Relaxed point defects in Be3CdZnS5 (P21)

Each is one defect in a periodic cell, named by the atoms that it adds and removes. Nearby atoms may have rearranged, and its site needn't be the most stable one. Unless it was free, the lattice is the bulk crystal's, which may come from another functional.

P in place of one S atom (Be24Cd8PS39Zn8, charge +1), relaxed in r2SCAN+rVV10:
80
Lattice="-3.12 5.9878 9.1306 3.12 5.9878 -9.1306 -12.4602 0 0" pbc="T T T"
S -8.074 5.122 -7.439
S -1.801 5.095 -7.434
Cd -4.114 6.027 -7.266
Cd 2.023 6.063 -7.345
S -1.005 8.32 -5.555
Zn -7.244 6.039 -5.445
Zn -1.022 6.006 -5.449
S -5.154 5.098 -5.193
S 1.077 5.061 -5.244
S -10.478 8.033 -4.015
S -4.328 8.104 -3.811
Zn -8.327 2.956 -3.686
Zn -2.132 3.015 -3.666
Zn -8.388 8.967 -3.668
S -8.409 5.26 -3.589
Be -10.425 5.956 -3.635
Be -4.207 6.003 -3.563
Zn -2.181 8.982 -3.639
S -2.186 5.337 -3.549
Cd -11.46 9.027 -1.937
Cd -11.433 2.988 -1.806
Cd -5.189 3.013 -1.77
S -11.488 5.497 -1.838
S -5.267 5.516 -1.786
Be -7.373 5.849 -1.834
Be -1.142 5.987 -1.823
S -7.522 2.086 -1.706
S -1.317 2.108 -1.696
S -1.287 8.095 -1.668
Cd -5.358 8.998 -1.662
P -7.84 7.945 -1.641
S -9.651 7.983 -0.406
S -8.368 4.954 -0.246
S -2.212 5.105 -0.249
Be -10.227 5.836 -0.175
S -2.212 11.095 -0.246
S -8.392 11.163 -0.211
Be -2.137 2.98 0.023
Be -4.126 5.963 -0.026
Be -2.143 8.991 0.02
Be -8.338 2.879 0.058
S -10.28 2.082 0.239
Be -8.051 9.177 0.195
S -4.048 2.101 0.26
S -4.042 8.088 0.266
S -11.131 5.166 1.606
S -4.943 5.097 1.693
S -7.216 2.517 1.841
S -0.986 2.566 1.768
Be -11.337 3.033 1.794
Be -5.122 2.997 1.839
Cd -7.283 5.991 1.779
Cd -1.042 5.969 1.792
S -1.008 8.496 1.798
S -7.138 8.511 1.895
Be -5.051 8.99 1.877
Be -11.591 9.2 2.177
S -10.335 2.361 3.541
S -10.299 8.295 3.462
Be -8.315 3.006 3.621
Be -2.097 2.995 3.554
S -4.07 8.299 3.589
Be -8.282 9.012 3.628
Be -2.085 8.967 3.62
Zn -10.387 5.959 3.657
Zn -4.143 5.981 3.68
S -8.268 5.094 3.911
S -2.034 5.076 3.909
S -13.557 8.06 5.209
S -7.361 8.074 5.236
Be -13.542 5.98 5.53
Be -7.318 5.98 5.542
S -11.534 5.31 5.568
S -5.305 5.315 5.582
S -14.619 5.515 7.33
S -8.397 5.504 7.336
Be -10.473 6 7.279
Be -4.275 5.997 7.3
Be -13.476 5.959 9.069
Be -7.249 5.972 9.095

P in place of one S atom (Be24Cd8PS39Zn8, charge +3), loosely relaxed in r2SCAN+rVV10:
80
Lattice="-3.12 5.9878 9.1306 3.12 5.9878 -9.1306 -12.4602 0 0" pbc="T T T"
S -8.116 5.065 -7.427
S -1.824 5.094 -7.435
Cd 1.973 5.963 -7.335
Cd -4.076 6.055 -7.151
Zn -7.258 6.001 -5.455
S -0.921 8.285 -5.516
Zn -1.013 5.969 -5.431
S 1.078 5.037 -5.206
S -5.182 5.079 -5.177
Zn -8.445 3.092 -3.923
S -10.406 8.024 -3.942
S -4.246 8.078 -3.864
Zn -2.114 2.99 -3.662
Zn -8.332 8.948 -3.689
Zn -2.127 8.981 -3.657
S -8.413 5.346 -3.558
S -2.196 5.3 -3.553
Be -10.434 5.945 -3.594
Be -4.197 5.992 -3.563
S -7.541 2.216 -1.941
Be -7.327 6.006 -1.853
Cd -11.498 8.888 -1.909
Cd -11.395 2.889 -1.844
S -11.496 5.414 -1.803
S -5.268 5.541 -1.777
Be -1.157 5.944 -1.834
S -1.271 2.08 -1.67
Cd -5.007 3.095 -1.732
S -1.343 8.043 -1.688
S -7.503 8.112 -1.7
Cd -5.154 9.044 -1.748
P -9.184 1.965 -0.601
S -2.216 5.073 -0.257
S -2.25 11.061 -0.256
S -8.377 5.22 -0.173
Be -10.407 5.913 -0.081
Be -10.6 11.38 -0.144
Be -2.111 2.98 0.033
Be -4.109 5.983 -0.027
Be -2.139 8.942 0.027
Be -4.137 11.965 -0.013
Be -8.348 8.356 0.116
S -10.346 8.056 0.191
S -4.016 2.099 0.295
S -4.047 8.089 0.26
Be -8.038 3.321 0.443
S -11.203 5.097 1.686
S -4.889 5.12 1.708
S -0.997 2.482 1.803
Cd -1.127 6.014 1.78
S -1.008 8.498 1.772
S -7.238 8.586 1.799
Be -11.396 8.935 1.812
Be -5.091 8.984 1.824
Be -4.976 3.04 1.915
Cd -7.169 6.061 1.948
S -7.044 2.581 1.986
Be -11.599 3.195 2.183
S -10.279 2.32 3.457
S -10.305 8.298 3.48
Be -2.106 8.955 3.549
Be -2.069 2.959 3.622
S -4.114 8.302 3.558
Be -8.318 8.996 3.613
Be -8.265 3.045 3.68
Zn -10.386 6.002 3.673
Zn -4.132 5.997 3.717
S -2.035 5.037 3.902
S -8.298 5.107 3.958
S -13.579 8.015 5.118
S -7.379 8.084 5.245
Be -13.539 5.945 5.48
S -11.537 5.277 5.577
S -5.339 5.31 5.578
Be -7.335 6.002 5.572
Be -10.44 6.075 7.139
S -14.693 5.433 7.254
Be -4.342 5.96 7.299
S -8.434 5.559 7.367
S -11.73 5.912 8.935

P in place of one S atom (Be24Cd8PS39Zn8, charge +2, atomic moments summing to 0.6 μB), loosely relaxed in r2SCAN+rVV10:
80
Lattice="-3.12 5.9878 9.1306 3.12 5.9878 -9.1306 -12.4602 0 0" pbc="T T T"
S -8.082 5.116 -7.439
S -1.803 5.098 -7.434
Cd -4.104 6.037 -7.256
Cd 2.015 6.056 -7.347
Zn -7.24 6.021 -5.459
S -0.96 8.312 -5.547
Zn -1.022 5.998 -5.446
S -5.155 5.088 -5.2
S 1.078 5.061 -5.24
S -10.435 8.026 -3.972
S -4.296 8.086 -3.843
Zn -8.383 9.044 -3.755
Zn -8.331 2.943 -3.685
Zn -2.128 3.012 -3.665
Zn -2.153 8.985 -3.655
S -8.414 5.254 -3.602
Be -10.428 5.931 -3.623
Be -4.198 5.989 -3.571
S -2.184 5.333 -3.549
Cd -11.508 9.057 -1.945
Cd -11.44 2.98 -1.799
Cd -5.176 3.018 -1.777
S -11.493 5.495 -1.829
S -5.277 5.536 -1.787
Be -7.385 5.798 -1.848
Be -1.145 5.978 -1.819
S -7.514 2.094 -1.704
S -1.319 2.105 -1.695
S -1.299 8.086 -1.667
Cd -5.27 9.016 -1.73
P -7.902 7.897 -1.619
S -9.658 7.963 -0.4
S -8.372 4.953 -0.235
S -2.218 5.104 -0.244
Be -10.245 5.798 -0.162
S -2.216 11.093 -0.247
S -8.402 11.191 -0.205
Be -2.137 2.983 0.023
Be -4.126 5.965 -0.019
Be -2.153 8.994 0.019
Be -8.33 2.875 0.062
Be -8.132 9.236 0.238
S -10.272 2.087 0.251
S -4.043 2.105 0.257
S -4.069 8.095 0.252
S -11.138 5.156 1.624
S -4.934 5.094 1.699
S -7.196 2.521 1.839
S -0.979 2.56 1.773
Be -11.346 3.034 1.792
Be -5.102 2.998 1.841
Cd -7.27 5.974 1.799
Cd -1.052 5.97 1.794
S -1.027 8.492 1.798
S -7.147 8.506 1.861
Be -5.063 9.002 1.875
Be -11.615 9.199 2.182
S -10.307 2.346 3.545
S -10.308 8.297 3.458
Be -8.29 3.011 3.607
Be -2.063 3.004 3.555
S -4.079 8.297 3.581
Be -8.295 9.008 3.625
Be -2.094 8.966 3.622
Zn -10.373 5.969 3.657
Zn -4.14 5.982 3.684
S -8.269 5.09 3.917
S -2.029 5.073 3.919
S -13.562 8.062 5.212
S -7.357 8.071 5.221
Be -13.551 5.989 5.538
Be -7.312 5.982 5.54
S -11.528 5.331 5.583
S -5.303 5.314 5.58
S -14.622 5.528 7.338
S -8.396 5.508 7.337
Be -10.457 6.017 7.293
Be -4.283 5.998 7.301
Be -13.49 5.972 9.078
Be -7.245 5.975 9.1

P in place of one S atom (Be24Cd8PS39Zn8, atomic moments summing to 0.6 μB), loosely relaxed in r2SCAN+rVV10:
80
Lattice="-3.12 5.9878 9.1306 3.12 5.9878 -9.1306 -12.4602 0 0" pbc="T T T"
S -8.053 5.099 -7.439
S -1.818 5.088 -7.442
Cd -4.163 6.05 -7.393
Cd 2.069 6.009 -7.332
S -7.219 8.32 -5.566
S -0.914 8.311 -5.564
Zn -7.232 5.994 -5.457
Zn -1.011 5.993 -5.467
S -5.125 5.076 -5.249
S 1.1 5.077 -5.21
S -4.211 8.077 -3.983
S -10.442 8.068 -3.903
Zn -8.328 3.006 -3.674
Zn -2.099 3.01 -3.679
Zn -8.348 8.992 -3.651
Zn -2.099 8.992 -3.686
S -2.165 5.327 -3.558
Be -10.411 5.983 -3.586
Be -4.186 5.982 -3.625
S -8.391 5.319 -3.542
Cd -11.435 3.018 -1.815
Cd -5.178 3.016 -1.775
S -11.483 5.519 -1.792
S -5.252 5.525 -1.812
Be -7.352 5.983 -1.818
Be -1.13 5.996 -1.832
Cd -11.424 8.998 -1.789
Cd -5.173 8.994 -1.825
S -7.531 2.099 -1.67
S -1.298 2.105 -1.696
S -7.517 8.083 -1.685
S -1.307 8.096 -1.695
S -2.19 5.101 -0.255
S -8.448 11.054 -0.254
S -8.425 5.074 -0.225
S -2.196 11.087 -0.245
Be -4.1 5.982 -0.052
Be -8.455 2.954 -0.008
Be -2.11 2.974 0.032
Be -10.344 5.965 -0.026
Be -8.342 8.947 0.047
Be -2.116 8.967 0.036
Be -10.355 11.935 -0.04
Be -4.112 11.952 -0.025
S -10.318 2.091 0.241
S -4.006 2.103 0.247
S -10.264 8.085 0.248
S -4.03 8.1 0.228
S -11.173 5.1 1.692
S -4.895 5.122 1.679
S -0.98 2.527 1.799
Be -11.357 3.002 1.834
Be -5.058 3.009 1.841
Cd -7.249 5.98 1.828
Cd -1.058 6.007 1.796
S -7.199 8.49 1.798
S -0.974 8.512 1.796
Be -11.335 8.988 1.826
Be -5.101 8.985 1.818
P -7.15 2.533 1.891
S -4.064 8.317 3.549
Be -2.037 2.993 3.601
Be -8.377 3.085 3.605
S -10.3 8.326 3.553
Be -8.274 8.979 3.584
Be -2.047 8.982 3.59
Zn -10.398 6.018 3.676
Zn -4.126 6.003 3.679
S -2.019 5.081 3.924
S -8.293 5.14 3.95
S -13.554 8.072 5.217
S -7.331 8.09 5.224
Be -13.535 5.986 5.549
S -11.522 5.323 5.588
S -5.294 5.322 5.575
Be -7.309 6.01 5.563
S -14.619 5.515 7.332
S -8.382 5.514 7.346
Be -10.489 5.975 7.321
Be -4.259 5.99 7.301

P in place of one S atom (Be54Cd18PS89Zn18, charge -1), relaxed in r2SCAN+rVV10:
180
Lattice="9.3402 -5.9878 9.1306 -9.3502 -5.9878 9.1306 -9.3402 -11.9757 -9.1306" pbc="T T T"
S -8.041 -12.859 -7.439
S -7.183 -9.637 -5.59
Zn -7.254 -11.942 -5.44
S -11.37 -12.891 -5.22
S -4.192 -9.888 -3.917
Zn -8.334 -14.962 -3.675
S -8.404 -12.672 -3.565
Be -10.404 -11.967 -3.604
Be -4.185 -11.967 -3.585
Be -4.184 -5.993 -3.582
Cd -11.397 -14.931 -1.797
Cd -5.182 -14.947 -1.802
S -5.245 -12.463 -1.8
S -11.485 -12.433 -1.8
Be -7.37 -11.969 -1.826
Cd -5.31 -8.975 -1.797
S -5.244 -6.436 -1.798
S -13.742 -15.851 -1.693
S -7.522 -15.87 -1.692
P -7.564 -9.897 -1.655
S -8.444 -12.905 -0.245
S -2.192 -12.861 -0.243
S -2.195 -6.874 -0.244
Be -4.114 -11.979 -0.051
Be -4.117 -6.007 -0.051
Be -14.567 -14.982 0.035
Be -8.352 -15 0.039
Be -2.114 -14.985 0.032
Be -10.335 -11.988 -0.032
Be -8.345 -8.996 0.043
Be -2.118 -9.004 0.037
Be -2.112 -3.007 0.045
S -16.483 -15.853 0.233
S -10.267 -15.868 0.242
S -4.029 -15.861 0.237
S -4.013 -9.863 0.236
S -4.024 -3.875 0.248
S -10.284 -9.869 0.282
S -4.935 -18.852 1.688
S -11.172 -18.846 1.693
S -11.168 -12.866 1.692
S -4.946 -12.858 1.677
S 1.298 -12.855 1.684
Cd -7.287 -11.919 1.745
S -4.933 -6.873 1.683
S 1.299 -6.873 1.688
Cd -13.516 -17.931 1.813
Cd -7.276 -17.944 1.796
Cd -1.039 -17.931 1.809
S -13.429 -15.433 1.793
S -7.2 -15.443 1.793
S -0.967 -15.433 1.781
Be -11.326 -14.968 1.828
Be -5.103 -14.96 1.813
Be 1.143 -14.962 1.825
Cd -1.047 -11.948 1.799
S -7.202 -9.427 1.836
S -0.96 -9.446 1.796
Be -5.097 -8.987 1.812
Be 1.139 -8.978 1.825
Cd -1.047 -5.967 1.794
S -0.965 -3.463 1.799
Be 1.137 -2.986 1.83
S -4.076 -15.632 3.537
S -10.286 -15.631 3.554
Be -14.513 -14.983 3.6
Be -8.269 -14.962 3.586
Be -2.052 -14.974 3.577
S -10.295 -9.648 3.569
S -4.062 -9.649 3.551
S 2.164 -9.649 3.552
Be -8.271 -8.981 3.606
Be -2.046 -8.985 3.586
S -4.066 -3.664 3.552
S 2.165 -3.668 3.553
Be -2.046 -3 3.591
Zn -10.361 -17.943 3.675
Zn -4.127 -17.945 3.668
Zn -10.351 -11.968 3.669
Zn -4.135 -11.967 3.656
Zn 2.09 -11.977 3.687
Zn -4.135 -5.983 3.663
Zn 2.101 -5.981 3.674
S -14.493 -18.874 3.921
S -8.252 -18.871 3.915
S -14.486 -12.885 3.92
S -8.235 -12.872 3.894
S -2.03 -12.883 3.91
S -8.252 -6.888 3.924
S -2.025 -6.897 3.914
S -7.315 -15.871 5.212
S -1.1 -15.881 5.168
S -7.324 -9.887 5.233
S -1.101 -9.888 5.212
S 5.137 -9.886 5.211
S -1.101 -3.913 5.216
S 5.137 -3.911 5.212
Zn -11.453 -20.94 5.455
Zn -5.208 -20.941 5.457
Be -7.296 -17.96 5.536
Zn -11.465 -14.956 5.458
Zn -5.2 -14.959 5.458
Zn 1.057 -14.987 5.54
Be -7.298 -11.979 5.533
Be -1.066 -11.982 5.537
Zn -5.212 -8.974 5.453
Zn 1.009 -8.982 5.457
Be -7.3 -5.984 5.543
Be -1.075 -5.996 5.54
Be 5.157 -5.995 5.544
S -11.509 -18.628 5.576
S -5.277 -18.624 5.578
S -11.507 -12.637 5.576
S -5.278 -12.641 5.575
S 0.937 -12.633 5.57
S -5.281 -6.654 5.579
S 0.944 -6.662 5.577
Cd -8.302 -20.925 7.331
S -8.372 -18.423 7.33
Be -10.48 -17.956 7.304
Be -4.241 -17.944 7.306
Cd -1.992 -14.964 7.321
Cd -8.299 -14.944 7.327
S -2.145 -12.452 7.334
S -8.374 -12.441 7.331
Be -10.48 -11.972 7.304
Be -4.241 -11.977 7.302
Be 1.98 -11.982 7.298
Cd -8.306 -8.951 7.343
Cd -2.072 -8.965 7.331
Cd 4.153 -8.978 7.335
S -2.151 -6.462 7.334
S 4.081 -6.47 7.336
S -8.378 -6.449 7.337
Be -4.25 -5.981 7.306
Be 1.977 -5.991 7.306
S -10.642 -21.839 7.434
S -10.636 -15.853 7.438
S -4.378 -15.839 7.439
S -10.645 -9.866 7.449
S -4.413 -9.869 7.443
S 1.807 -9.865 7.444
S -5.311 -18.842 8.888
S -5.315 -12.86 8.887
S 0.899 -12.842 8.891
S -5.314 -6.871 8.891
S 0.906 -6.877 8.891
S 7.147 -6.87 8.897
Be -7.229 -17.977 9.092
Be -7.231 -11.993 9.09
Be -1.003 -11.99 9.094
Be -7.233 -6.003 9.097
Be -1.011 -6.01 9.094
Be 5.227 -6.008 9.092
Be -5.221 -14.987 9.162
Be -5.231 -8.996 9.17
Be 0.994 -9.002 9.172
S -7.141 -15.851 9.367
S -7.147 -9.866 9.376
S -0.926 -9.861 9.378
S -1.829 -12.862 10.826
Cd -4.166 -17.939 10.939
S -4.101 -15.435 10.935
Cd -4.165 -11.952 10.931
Cd 2.06 -11.963 10.922
S 2.141 -9.453 10.93
S -4.091 -9.448 10.929
Be -2 -14.972 10.971
Be -1.989 -8.972 10.96
Be 4.243 -8.978 10.957
Be -5.173 -14.973 12.722
S -0.953 -9.648 12.684
Be -5.169 -8.983 12.726
Be 1.067 -8.983 12.721
Zn -1.02 -11.965 12.804
S -5.144 -12.886 13.048
S 2.022 -9.883 14.347
Zn -2.109 -14.959 14.594
S -2.173 -12.641 14.713
Be -1.143 -11.968 16.439
